Relaxed structures: Ag on Ga2AsSb(110)

The contact is strained to fit the semiconductor's face, in one or more orientations, and the learned potential PET-MAD chose the terminations. DFT then relaxed each cell, with the semiconductor's middle held.

A periodic cell with two interfaces (Ag32As12Ga24Sb12), relaxed in r2SCAN:
80
Lattice="4.1757 5.9053 0 -4.1757 5.9053 0 -2.0635 -0.21 36.5146" pbc="T T T"
Ga 0 5.803 1.044
Sb -2.088 7.381 1.044
Sb 2.088 7.381 1.044
Ga 0 11.708 1.044
Ga -2.088 3.055 3.132
As 0 4.429 3.132
Ga -2.088 8.96 3.132
As 0 10.334 3.132
Ga -4.176 5.803 5.22
Ga 0 5.803 5.22
Sb -2.088 7.381 5.22
Sb 2.088 7.381 5.22
Ga -2.086 3.053 7.329
As 0.002 4.424 7.275
Ga -2.086 8.958 7.329
As 0.002 10.329 7.275
Ga -4.168 5.816 9.319
Ga 0.008 5.816 9.319
Sb -2.073 7.405 9.458
Sb 2.103 7.405 9.458
As 0.073 4.507 11.441
As 0.073 10.412 11.441
Ga -2.047 3.1 11.69
Ga -2.047 9.006 11.69
Ag -3.026 6.695 12.558
Ag 1.15 6.695 12.558
Ag -0.994 2.202 13.948
Ag -0.919 5.167 13.907
Ag -0.994 8.107 13.948
Ag -0.919 11.072 13.907
Ag -3.024 3.673 15.27
Ag 1.152 3.673 15.27
Ag -3.02 6.617 15.373
Ag 1.156 6.617 15.373
Ag -0.943 5.129 16.747
Ag -0.943 11.034 16.747
Ag -0.902 2.185 16.785
Ag -0.902 8.091 16.785
Ag -3.007 3.665 18.122
Ag 1.169 3.665 18.122
Ag -2.999 6.605 18.186
Ag 1.176 6.605 18.186
Ag -0.928 2.164 19.575
Ag -0.885 5.136 19.589
Ag -0.928 8.07 19.575
Ag -0.885 11.042 19.589
Ag -2.985 3.667 20.919
Ag 1.19 3.667 20.919
Ag -2.997 6.583 21.051
Ag 1.179 6.583 21.051
Ag -0.874 2.15 22.364
Ag -0.874 8.055 22.364
Ag -0.969 5.112 22.479
Ag -0.97 11.018 22.479
Ag -2.968 3.559 23.703
Ag 1.208 3.559 23.704
Sb -4.133 7.217 24.902
Sb 0.042 7.217 24.902
Ga -2.056 5.572 25.006
Ga 2.12 5.572 25.006
Ga 0.011 2.891 27.079
Ga 0.011 8.797 27.079
As -2.062 4.254 27.166
As -2.062 10.16 27.166
Ga -2.05 5.61 29.233
Ga 2.125 5.61 29.233
Sb -4.14 7.193 29.174
Sb 0.036 7.193 29.174
Ga 0.024 2.845 31.295
As -2.063 4.219 31.295
Ga 0.024 8.75 31.295
As -2.063 10.124 31.295
Ga -2.063 5.593 33.383
Ga 2.112 5.593 33.383
Sb -4.151 7.171 33.383
Sb 0.024 7.171 33.383
Ga -4.151 2.845 35.471
Ga 0.024 2.845 35.471
As -2.063 4.219 35.471
As -2.063 10.124 35.471

A periodic cell with two interfaces (Ag84As28Ga52Sb24), relaxed in r2SCAN:
188
Lattice="8.3514 0 0 0 11.8105 0 2.0744 1.9134 42.17" pbc="T T T"
Sb 2.088 1.476 1.044
Sb 6.264 1.476 1.044
Ga 4.176 5.803 1.044
Ga 8.351 5.803 1.044
Sb 2.088 7.381 1.044
Sb 6.264 7.381 1.044
Ga 4.176 11.708 1.044
Ga 8.351 11.708 1.044
Ga 2.088 3.055 3.132
Ga 6.264 3.055 3.132
As 4.176 4.429 3.132
As 8.351 4.429 3.132
Ga 2.088 8.96 3.132
Ga 6.264 8.96 3.132
As 4.176 10.334 3.132
As 8.351 10.334 3.132
Sb 2.088 1.476 5.22
Sb 6.264 1.476 5.22
Ga 4.176 5.803 5.22
Ga 8.351 5.803 5.22
Sb 2.088 7.381 5.22
Sb 6.264 7.381 5.22
Ga 4.176 11.708 5.22
Ga 8.351 11.708 5.22
Ga 2.093 3.054 7.327
Ga 6.269 3.054 7.327
As 4.186 4.423 7.278
As 8.361 4.423 7.278
Ga 2.078 8.959 7.328
Ga 6.254 8.959 7.328
As 4.161 10.328 7.278
As 8.337 10.328 7.278
Ga 4.233 5.816 9.327
Ga 8.409 5.815 9.327
Ga 4.108 11.721 9.326
Ga 8.284 11.721 9.326
Sb 2.02 1.477 9.434
Sb 6.195 1.477 9.434
Sb 2.146 7.382 9.436
Sb 6.322 7.382 9.436
As 4.097 4.522 11.423
As 8.272 4.522 11.423
As 4.248 10.429 11.422
As 8.423 10.429 11.422
Ga 2.068 3.081 11.515
Ga 6.244 3.081 11.515
Ga 2.1 8.989 11.516
Ga 6.276 8.989 11.516
Ag 3.22 5.828 13.628
Ag 7.396 5.827 13.628
Ag 0.955 11.732 13.627
Ag 5.13 11.732 13.627
Ag 3.037 1.823 13.7
Ag 7.213 1.823 13.7
Ag 1.137 7.729 13.702
Ag 5.313 7.729 13.702
Ag 1.039 3.786 13.845
Ag 5.214 3.785 13.845
Ag 3.136 9.691 13.845
Ag 7.312 9.691 13.845
Ag 1.019 1.804 15.813
Ag 5.194 1.804 15.813
Ag 3.13 3.828 15.837
Ag 7.305 3.828 15.837
Ag 1.069 5.787 15.819
Ag 5.244 5.787 15.819
Ag 3.158 7.71 15.814
Ag 7.334 7.71 15.814
Ag 1.047 9.734 15.837
Ag 5.223 9.734 15.837
Ag 3.109 11.692 15.819
Ag 7.284 11.693 15.819
Ag 3.133 1.841 17.933
Ag 7.309 1.841 17.933
Ag 1.043 3.801 17.919
Ag 5.219 3.801 17.919
Ag 3.134 5.782 17.949
Ag 7.31 5.782 17.949
Ag 1.047 7.746 17.934
Ag 5.222 7.746 17.934
Ag 3.136 9.706 17.919
Ag 7.312 9.706 17.919
Ag 1.045 11.688 17.949
Ag 5.221 11.688 17.949
Ag 1.044 1.84 20.046
Ag 5.219 1.84 20.046
Ag 3.132 3.808 20.03
Ag 7.308 3.808 20.03
Ag 1.047 5.772 20.037
Ag 5.223 5.772 20.037
Ag 3.137 7.745 20.046
Ag 7.313 7.745 20.046
Ag 1.049 9.714 20.03
Ag 5.225 9.714 20.03
Ag 3.134 11.678 20.037
Ag 7.309 11.678 20.037
Ag 3.133 1.841 22.129
Ag 7.308 1.841 22.129
Ag 5.221 3.81 22.141
Ag 9.397 3.81 22.141
Ag 5.226 7.745 22.129
Ag 9.402 7.745 22.129
Ag 3.137 9.716 22.14
Ag 7.313 9.716 22.14
Ag 3.134 5.768 22.155
Ag 7.31 5.768 22.155
Ag 5.224 11.675 22.155
Ag 9.4 11.675 22.155
Ag 5.221 5.794 24.247
Ag 9.397 5.794 24.247
Ag 3.138 11.7 24.247
Ag 7.314 11.701 24.247
Ag 5.2 1.853 24.253
Ag 9.376 1.853 24.253
Ag 3.11 3.767 24.261
Ag 7.286 3.767 24.261
Ag 3.159 7.758 24.252
Ag 7.335 7.758 24.252
Ag 5.25 9.673 24.259
Ag 9.425 9.673 24.259
Ag 3.135 5.759 26.227
Ag 7.31 5.759 26.227
Ag 5.224 11.663 26.227
Ag 9.399 11.664 26.227
Ag 5.132 3.792 26.373
Ag 9.308 3.792 26.373
Ag 3.226 9.696 26.37
Ag 7.402 9.696 26.37
Ag 3.048 1.889 26.464
Ag 7.223 1.889 26.464
Ag 5.311 7.794 26.462
Ag 9.486 7.793 26.461
Ga 4.132 4.992 28.564
Ga 8.308 4.991 28.564
As 1.991 6.438 28.649
As 6.166 6.438 28.649
Ga 4.209 10.9 28.562
Ga 8.385 10.9 28.562
As 2.175 12.346 28.65
As 6.351 12.346 28.65
Sb 4.103 3.393 30.646
Sb 8.278 3.393 30.646
Sb 4.234 9.3 30.643
Sb 8.409 9.3 30.643
Ga 2.016 1.824 30.755
Ga 6.192 1.824 30.755
Ga 2.144 7.73 30.753
Ga 6.319 7.73 30.753
Ga 4.175 4.978 32.749
Ga 8.351 4.978 32.749
Ga 4.158 10.882 32.748
Ga 8.334 10.882 32.748
As 2.091 6.345 32.806
As 6.267 6.345 32.806
As 2.065 12.249 32.806
As 6.241 12.249 32.806
Sb 4.167 3.394 34.847
Sb 8.343 3.394 34.847
Sb 4.161 9.3 34.847
Sb 8.337 9.3 34.847
Ga 2.077 1.818 34.878
Ga 6.253 1.818 34.878
Ga 2.075 7.723 34.878
Ga 6.251 7.723 34.878
Ga 4.162 4.968 36.95
Ga 8.338 4.968 36.95
As 2.074 6.343 36.95
As 6.25 6.343 36.95
Ga 4.162 10.874 36.95
Ga 8.338 10.874 36.95
As 2.074 12.248 36.95
As 6.25 12.248 36.95
Ga 2.074 1.811 39.038
Ga 6.25 1.811 39.038
Sb 4.162 3.39 39.038
Sb 8.338 3.39 39.038
Ga 2.074 7.716 39.038
Ga 6.25 7.716 39.038
Sb 4.162 9.295 39.038
Sb 8.338 9.295 39.038
Ga 4.162 4.968 41.126
Ga 8.338 4.968 41.126
As 2.074 6.343 41.126
As 6.25 6.343 41.126
Ga 4.162 10.874 41.126
Ga 8.338 10.874 41.126
As 2.074 12.248 41.126
As 6.25 12.248 41.126

A periodic cell with two interfaces (Ag49As18Ga35Sb18), relaxed in r2SCAN:
120
Lattice="4.1757 5.9053 0 -8.3514 5.9053 0 -1.0041 4.3322 36.386" pbc="T T T"
Ga -4.176 5.803 1.044
Ga 0 5.803 1.044
Sb -6.264 7.381 1.044
Sb -2.088 7.381 1.044
Sb 2.088 7.381 1.044
Ga -4.176 11.708 1.044
Ga -2.088 3.055 3.132
As -4.176 4.429 3.132
As 0 4.429 3.132
Ga -6.264 8.96 3.132
Ga -2.088 8.96 3.132
As -4.176 10.334 3.132
Ga -4.176 5.803 5.22
Ga 0 5.803 5.22
Sb -6.264 7.381 5.22
Sb -2.088 7.381 5.22
Sb 2.088 7.381 5.22
Ga -4.176 11.708 5.22
As -4.164 4.384 7.223
As -0.004 4.433 7.305
Ga -6.266 8.989 7.309
Ga -2.098 8.984 7.285
As -4.17 10.355 7.296
Ga -2.067 2.995 7.4
Ga -4.245 5.841 9.188
Sb -2.075 7.3 9.328
Ga -4.185 11.769 9.343
Ga 0.11 5.776 9.41
Sb -6.272 7.48 9.447
Sb 2.11 7.456 9.618
As -4.131 4.323 11.159
Ga -2.21 9.113 11.258
As 0.142 4.527 11.603
As -4.181 10.573 11.557
Ga -6.199 8.974 11.759
Ag -1.866 2.736 12.116
Ag -5.972 5.88 12.373
Ag -3.183 6.613 12.402
Ag -0.389 7.418 12.421
Ag 1.666 5.952 13.601
Ag -4.004 12.879 13.633
Ag -1.164 5.027 13.837
Ag 0.24 9.977 13.836
Ag -2.518 8.921 13.906
Ag -5.314 7.995 13.968
Ag 2.324 8.399 15.052
Ag -7.434 9.415 15.133
Ag -0.425 7.474 15.229
Ag -4.638 10.453 15.177
Ag -3.23 6.496 15.298
Ag -1.872 11.412 15.257
Ag -1.158 4.989 16.647
Ag 1.625 5.956 16.55
Ag 0.243 9.945 16.65
Ag -3.959 12.888 16.578
Ag -2.559 8.973 16.721
Ag -5.316 7.965 16.751
Ag -0.461 7.479 18.041
Ag 2.309 8.438 17.989
Ag -7.434 9.414 18.014
Ag -3.233 6.514 18.149
Ag -4.652 10.421 18.072
Ag -1.852 11.417 18.105
Ag 1.618 5.975 19.417
Ag -3.955 12.864 19.426
Ag -1.181 5.019 19.485
Ag 0.234 9.955 19.493
Ag -5.317 7.95 19.612
Ag -2.582 8.982 19.571
Ag -0.528 7.454 20.846
Ag 2.311 8.424 20.823
Ag -7.428 9.412 20.837
Ag -4.665 10.402 20.973
Ag -1.838 11.454 20.993
Ag -3.267 6.513 21.094
Ag 1.53 5.964 22.204
Ag -3.952 12.836 22.226
Ag -1.211 4.91 22.32
Ag 0.196 9.89 22.299
Ag -2.59 9.065 22.461
Ag -5.258 8.028 22.583
Ag -0.593 7.578 23.684
Ag 2.28 8.309 23.671
Ag -7.518 9.208 23.666
Sb -3.118 6.111 24.515
Sb -3.119 11.708 24.606
Ga -5.065 9.805 24.694
Ga -0.963 10.097 24.756
Sb 1.253 5.86 25.026
Ga -1.075 4.487 25.178
Ga -3.084 7.415 26.911
Ga -3.088 13.242 26.861
As -5.191 8.738 26.997
As -1.014 8.85 26.993
Ga 1.072 7.512 27.105
As 3.188 8.802 27.099
Sb -3.087 5.833 29.029
Sb -3.109 11.731 29.031
Ga -1.001 4.266 29.15
Ga -5.168 10.109 29.07
Ga -1.013 10.165 29.1
Sb -7.249 11.714 29.088
Ga -3.092 7.387 31.166
Ga 1.084 7.387 31.166
As -5.18 8.761 31.166
As -1.004 8.761 31.166
Ga -3.092 13.293 31.166
As -5.18 14.667 31.166
Ga -1.004 4.23 33.254
Sb -3.092 5.808 33.254
Ga -5.18 10.135 33.254
Ga -1.004 10.135 33.254
Sb -7.268 11.714 33.254
Sb -3.092 11.714 33.254
Ga -3.092 7.387 35.342
Ga 1.084 7.387 35.342
As -5.18 8.761 35.342
As -1.004 8.761 35.342
Ga -3.092 13.293 35.342
As -5.18 14.667 35.342

A periodic cell with two interfaces (Ag43As14Ga26Sb12), relaxed in r2SCAN:
95
Lattice="0 5.9053 0 -8.3514 0 0 1.5543 -0.0801 42.3678" pbc="T T T"
Sb -6.264 1.476 1.044
Sb -2.088 1.476 1.044
Ga -4.176 5.803 1.044
Ga 0 5.803 1.044
Ga -6.264 3.055 3.132
Ga -2.088 3.055 3.132
As -4.176 4.429 3.132
As 0 4.429 3.132
Sb -6.264 1.476 5.22
Sb -2.088 1.476 5.22
Ga -4.176 5.803 5.22
Ga 0 5.803 5.22
Ga -6.236 3.035 7.341
Ga -2.097 3.072 7.316
As -4.181 4.439 7.303
As 0.017 4.397 7.252
Ga 0.022 5.837 9.251
Sb -2.119 1.474 9.428
Ga -4.208 5.782 9.405
Sb -6.261 1.508 9.486
As 0.016 4.46 11.319
As -4.212 4.486 11.54
Ga -2.099 3.17 11.595
Ga -6.273 2.997 11.719
Ag -0.967 0.861 12.097
Ag -7.751 2.351 13.924
Ag -7.781 5.292 13.937
Ag -4.986 5.407 13.923
Ag -5.011 2.365 13.98
Ag -2.25 5.197 14.025
Ag -2.231 2.285 14.087
Ag -0.812 0.824 16.05
Ag -6.391 0.851 16.026
Ag -6.394 3.86 16.028
Ag -3.616 0.85 16.076
Ag -3.615 3.798 16.076
Ag -0.812 3.789 16.07
Ag 0.575 2.323 18.13
Ag -5.002 2.338 18.15
Ag -2.208 2.31 18.168
Ag -4.994 5.284 18.16
Ag -2.214 5.279 18.154
Ag 0.567 5.29 18.165
Ag -6.386 0.86 20.241
Ag -3.602 0.854 20.247
Ag -6.393 3.797 20.239
Ag -3.6 3.789 20.237
Ag -0.818 3.796 20.234
Ag -0.816 0.875 20.256
Ag -4.995 2.317 22.326
Ag 0.572 2.34 22.348
Ag -4.994 5.254 22.313
Ag -2.204 5.294 22.319
Ag 0.576 5.284 22.328
Ag -2.209 2.358 22.367
Ag -6.39 0.804 24.395
Ag -3.597 0.82 24.386
Ag -6.384 3.791 24.431
Ag -3.594 3.826 24.446
Ag -0.822 0.9 24.452
Ag -0.816 3.904 24.469
Ag -4.962 2.166 26.379
Ag 0.581 2.338 26.471
Ag -5.007 5.197 26.54
Ag 0.572 5.398 26.546
Ag -2.244 5.514 26.537
Ag -2.194 2.439 26.594
Ga -0.538 3.032 28.748
Ga -4.67 3.082 28.743
As -6.786 4.442 28.821
As -2.592 4.448 28.868
Sb -4.703 1.407 30.795
Sb -0.515 1.416 30.83
Ga -6.793 5.736 30.939
Ga -2.602 5.761 30.977
Ga -4.705 2.977 32.923
Ga -0.522 2.987 32.94
As -6.786 4.358 32.996
As -2.615 4.351 33.006
Sb -4.706 1.408 35.037
Sb -0.53 1.405 35.042
Ga -6.791 5.732 35.076
Ga -2.62 5.732 35.078
Ga -4.709 2.975 37.148
Ga -0.534 2.975 37.148
As -6.797 4.349 37.148
As -2.621 4.349 37.148
Sb -4.709 1.396 39.236
Sb -0.534 1.396 39.236
Ga -6.797 5.723 39.236
Ga -2.621 5.723 39.236
Ga -4.709 2.975 41.324
Ga -0.534 2.975 41.324
As -6.797 4.349 41.324
As -2.621 4.349 41.324
